Relaxed structures from a DFT study of Al on Zn's site next to Na on Zn's site in ZnO (P63mc)

They can include metastable forms, forms that only their symmetry keeps from distorting, and reference structures, such as a clean host or a free molecule. Many lattices were held, and may come from another functional. Learned potentials proposed many of the starting structures, and made any amorphous part.

A supercell with the defect (1 Al, 1 Na, 70 O and 68 Zn atoms), relaxed in r2SCAN:
140
Lattice="0 11.2078 -5.2115 8.0885 -8.4059 -5.2115 -8.0885 -8.4059 -5.2115" pbc="T T T"
O -0.002 -9.352 -13.648
O -0.004 -3.725 -13.648
Zn 0.001 -7.475 -13.019
Zn -1.61 -4.676 -13.031
Zn 1.612 -4.669 -13.022
Zn -3.241 -1.876 -13.034
Zn 0.008 -1.864 -13.034
Zn 3.248 -1.872 -13.032
O -3.242 -7.467 -11.054
O 3.271 -7.483 -11.053
O -3.217 -1.886 -11.057
O 3.239 -1.872 -11.054
O -0.009 -1.839 -11.051
O -4.546 0.923 -11.056
O 1.594 0.927 -11.056
O -0.016 -13.042 -11.043
O -1.623 -10.273 -11.046
O 1.629 -10.282 -11.047
O -0.013 -7.491 -11.016
O -1.611 -4.677 -11.047
O 1.618 -4.642 -11.025
O 4.806 0.931 -11.048
O -1.702 1.027 -10.992
Zn 1.626 -6.537 -10.483
Zn 0.003 -14.93 -10.424
Zn 1.635 -12.162 -10.436
Zn -1.627 -12.134 -10.406
Zn 0.006 -9.357 -10.418
Zn -1.621 -6.544 -10.417
Zn -3.234 -3.752 -10.431
Zn -0.005 -3.721 -10.429
Zn 3.251 -3.738 -10.426
Zn -4.827 -0.932 -10.43
Zn -1.627 -0.933 -10.432
Zn 1.63 -0.94 -10.422
Zn 4.863 -0.934 -10.427
Na -6.479 1.845 -10.449
Al -3.197 1.847 -10.438
Zn 0.025 1.89 -10.42
Zn 3.214 1.871 -10.422
Zn 6.455 1.853 -10.425
O -3.22 1.86 -8.642
O 1.63 -12.15 -8.453
O -3.225 -9.337 -8.458
O 1.626 -6.539 -8.479
O -3.235 -3.739 -8.453
O -4.842 -0.933 -8.454
O -1.619 -0.925 -8.46
O -1.622 4.652 -8.462
O 1.618 4.677 -8.453
O -1.621 -12.127 -8.416
O 0.001 -9.352 -8.426
O 3.239 -9.342 -8.447
O -4.835 -6.542 -8.45
O -1.627 -6.548 -8.423
O 4.857 -6.536 -8.427
O -6.467 -3.739 -8.44
O -0.005 -3.73 -8.445
O 3.248 -3.734 -8.446
O 6.467 -3.746 -8.443
O 1.618 -0.933 -8.446
O 4.853 -0.936 -8.445
O 0.002 1.875 -8.449
O 3.224 1.869 -8.442
O 6.466 1.864 -8.439
O -4.839 4.665 -8.449
O 4.853 4.666 -8.443
O -6.464 1.869 -8.254
Zn -4.839 -10.274 -7.811
Zn -1.621 -10.265 -7.825
Zn 1.632 -10.286 -7.825
Zn 4.864 -10.268 -7.808
Zn -3.242 -7.481 -7.83
Zn 0.018 -7.468 -7.844
Zn 3.231 -7.473 -7.825
Zn -4.853 -4.677 -7.815
Zn -1.619 -4.669 -7.829
Zn 1.624 -4.675 -7.849
Zn 4.855 -4.67 -7.794
Zn -6.466 -1.865 -7.817
Zn -3.234 -1.877 -7.825
Zn 0.002 -1.865 -7.818
Zn 3.237 -1.868 -7.815
Zn 6.469 -1.876 -7.816
Zn -4.857 0.929 -7.82
Zn -1.607 0.935 -7.836
Zn 1.619 0.929 -7.809
Zn 4.851 0.936 -7.822
Zn -3.236 3.729 -7.834
Zn 0.007 3.747 -7.818
Zn 3.231 3.738 -7.821
Zn -1.612 6.531 -7.811
Zn 1.608 6.546 -7.813
O 0.003 -7.469 -5.857
O -6.469 -7.298 -5.901
O 1.617 -4.667 -5.865
O -3.224 -1.867 -5.853
O -1.623 0.948 -5.879
O -3.238 3.702 -5.87
O -0.175 9.228 -5.91
O -3.222 -7.656 -5.786
O 3.225 -7.471 -5.844
O 6.466 -7.472 -5.828
O -4.811 -4.669 -5.838
O -1.629 -4.702 -5.849
O 4.846 -4.669 -5.819
O -0.002 -1.868 -5.844
O 3.228 -1.866 -5.835
O 1.612 0.924 -5.832
O 0.009 3.742 -5.846
O 3.227 3.738 -5.842
O -1.642 6.485 -5.843
O 1.635 6.562 -5.833
Zn -1.61 -6.551 -5.22
Zn -4.863 -6.539 -5.213
Zn 1.619 -6.523 -5.219
Zn 4.85 -6.546 -5.212
Zn -3.216 -3.722 -5.201
Zn -0.006 -3.746 -5.238
Zn 3.224 -3.734 -5.209
Zn -4.844 -0.941 -5.212
Zn -1.617 -0.92 -5.229
Zn 1.612 -0.94 -5.186
Zn 4.849 -0.929 -5.228
Zn -3.228 1.857 -5.179
Zn -0.003 1.873 -5.223
Zn 3.23 1.87 -5.216
Zn -1.628 4.637 -5.204
Zn 1.619 4.687 -5.207
Zn -0.03 7.454 -5.208
O -0.005 -3.761 -3.27
O -1.629 -0.919 -3.265
O -0.016 1.875 -3.259
O -3.224 -3.733 -3.23
O 3.232 -3.733 -3.228
O 1.622 -0.947 -3.203
Zn -0.027 -1.887 -2.611
Zn -1.609 0.929 -2.59
Zn 1.605 0.947 -2.607
Zn 0.001 3.73 -2.594
